Relaxed structures: P-6m2 NbN(10-10) on Fm-3m LiH(100)

5 cells of NbN(10-10) on 5 of LiH(100), with [2-42-3] along [01-3]; the film is strained by −1.8% and −4.3% in the plane and +1.7% along its normal. The learned potential PET-MAD placed the film on the substrate, for up to three pairs of terminations. DFT then relaxed up to 6 Å on each side of the interface, with the rest of the substrate held and the rest of the film rigid, and the same atoms of each slab alone.

The interface (45 H, 45 Li, 25 N and 25 Nb atoms), relaxed in r2SCAN+rVV10:
140
Lattice="2.822 5.6441 0 -5.6441 2.822 0 0 0 43.2" pbc="T T F"
H -1.411 1.412 6.891
H -4.233 4.234 6.891
H -1.411 4.234 6.891
H 1.411 4.234 6.891
H -1.411 7.056 6.891
Li -2.823 2.821 6.954
Li -0.001 2.821 6.954
Li -2.823 5.643 6.954
Li -0.001 5.643 6.954
Li 2.821 5.643 6.954
Li -1.413 1.412 8.874
H -5.643 2.823 8.878
H -2.821 2.823 8.878
H 0.001 2.823 8.878
Li -4.235 4.234 8.874
Li -1.413 4.234 8.874
Li 1.409 4.234 8.874
H -2.821 5.645 8.878
H 0.001 5.645 8.878
Li -1.413 7.056 8.874
Li 0 0 10.856
H -1.411 1.411 10.856
Li -2.822 2.822 10.856
Li 0 2.822 10.856
H -4.233 4.233 10.856
H -1.411 4.233 10.856
H 1.411 4.233 10.856
Li -2.822 5.644 10.856
Li 0 5.644 10.856
H -1.411 7.055 10.856
H 0 0 12.852
Li -1.411 1.411 12.852
H -2.822 2.822 12.852
H 0 2.822 12.852
Li -4.233 4.233 12.852
Li -1.411 4.233 12.852
Li 1.411 4.233 12.852
H -2.822 5.644 12.852
H 0 5.644 12.852
Li -1.411 7.055 12.852
Li 0 0 14.847
H -1.411 1.411 14.847
Li -2.822 2.822 14.847
Li 0 2.822 14.847
H -4.233 4.233 14.847
H -1.411 4.233 14.847
H 1.411 4.233 14.847
Li -2.822 5.644 14.847
Li 0 5.644 14.847
H -1.411 7.055 14.847
H 0 0 16.843
Li -1.411 1.411 16.843
H -2.822 2.822 16.843
H 0 2.822 16.843
Li -4.233 4.233 16.843
Li -1.411 4.233 16.843
Li 1.411 4.233 16.843
H -2.822 5.644 16.843
H 0 5.644 16.843
Li -1.411 7.055 16.843
Li 0.001 0.002 18.821
H -1.411 1.412 18.809
Li -2.82 2.821 18.821
Li 0 2.822 18.821
H -4.233 4.232 18.809
H -1.41 4.234 18.81
H 1.412 4.232 18.809
Li -2.824 5.645 18.821
Li 0 5.642 18.821
H -1.411 7.055 18.811
H -0.007 0.011 20.784
Li -1.426 1.4 20.792
H -2.81 2.829 20.785
H -0.001 2.822 20.786
Li -4.222 4.216 20.793
Li 1.43 4.243 20.794
Li -1.422 4.251 20.792
H -2.831 5.638 20.784
H 0.008 5.634 20.786
Li -1.413 7.056 20.807
Li 0 2.825 22.678
H -1.411 7.058 22.683
Li 0.007 0.038 22.822
H -1.441 1.415 22.779
Li -2.788 2.81 22.807
H -4.234 4.202 22.77
H 1.442 4.225 22.774
H -1.409 4.268 22.778
Li -0.006 5.611 22.807
Li -2.856 5.651 22.818
N -0.248 0.813 25.416
N -1.957 3.07 25.419
N 0.296 4.779 25.42
N -3.639 5.347 25.417
N -1.386 7.03 25.449
Nb 0.024 2.797 26.08
Nb -3.926 3.361 26.08
Nb -1.67 5.054 26.079
Nb 0.589 6.748 26.079
Nb -3.363 7.312 26.079
N -3.079 2.233 27.837
N -0.823 3.925 27.833
N -4.773 4.491 27.832
N 1.435 5.619 27.832
N -2.516 6.183 27.836
Nb -1.104 1.95 28.711
Nb 1.153 3.643 28.711
Nb -2.798 4.208 28.712
Nb -0.54 5.901 28.711
Nb -2.233 8.159 28.711
N -0.257 0.822 30.437
N -1.95 3.079 30.437
N 0.307 4.773 30.437
N -3.643 5.337 30.437
N -1.386 7.03 30.437
Nb 0.022 2.796 31.319
Nb -3.929 3.361 31.319
Nb -1.671 5.054 31.319
Nb 0.587 6.747 31.319
Nb -3.364 7.311 31.319
N -3.083 2.231 33.038
N -0.826 3.924 33.038
N -4.776 4.489 33.038
N 1.432 5.617 33.038
N -2.519 6.182 33.038
Nb -1.108 1.948 33.922
Nb 1.15 3.642 33.922
Nb -2.801 4.206 33.922
Nb -0.543 5.899 33.922
Nb -2.236 8.157 33.922
N -0.261 0.821 35.609
N -1.954 3.078 35.609
N 0.303 4.771 35.609
N -3.647 5.336 35.609
N -1.39 7.029 35.609
Nb 0.022 2.799 36.522
Nb -3.928 3.363 36.522
Nb -1.671 5.056 36.522
Nb 0.587 6.749 36.522
Nb -3.364 7.314 36.522

The strained slab of P-6m2 NbN(10-10) alone (25 N and 25 Nb atoms), relaxed in r2SCAN+rVV10:
50
Lattice="2.822 5.6441 0 -5.6441 2.822 0 0 0 25.6" pbc="T T F"
N -0.26 0.823 7.261
N -1.954 3.08 7.261
N 0.304 4.774 7.261
N -3.647 5.338 7.261
N -1.389 7.032 7.261
Nb 0.022 2.8 7.9
Nb -3.929 3.365 7.899
Nb -1.671 5.058 7.899
Nb 0.586 6.751 7.9
Nb -3.365 7.316 7.9
N -3.08 2.234 9.664
N -0.822 3.927 9.665
N -4.773 4.492 9.664
N 1.436 5.621 9.665
N -2.515 6.185 9.664
Nb -1.104 1.952 10.535
Nb 1.153 3.645 10.535
Nb -2.798 4.209 10.535
Nb -0.54 5.902 10.535
Nb -2.233 8.16 10.535
N -0.257 0.825 12.254
N -1.95 3.082 12.254
N 0.307 4.776 12.254
N -3.644 5.34 12.254
N -1.386 7.033 12.254
Nb 0.022 2.799 13.136
Nb -3.929 3.364 13.136
Nb -1.671 5.057 13.136
Nb 0.586 6.75 13.136
Nb -3.364 7.314 13.136
N -3.083 2.234 14.855
N -0.826 3.927 14.855
N -4.777 4.492 14.855
N 1.432 5.62 14.855
N -2.519 6.185 14.855
Nb -1.108 1.952 15.74
Nb 1.15 3.645 15.74
Nb -2.801 4.209 15.74
Nb -0.544 5.902 15.74
Nb -2.237 8.16 15.74
N -0.261 0.824 17.426
N -1.955 3.081 17.426
N 0.303 4.774 17.426
N -3.648 5.339 17.426
N -1.39 7.032 17.426
Nb 0.022 2.802 18.339
Nb -3.929 3.366 18.339
Nb -1.671 5.059 18.339
Nb 0.587 6.752 18.339
Nb -3.364 7.317 18.339
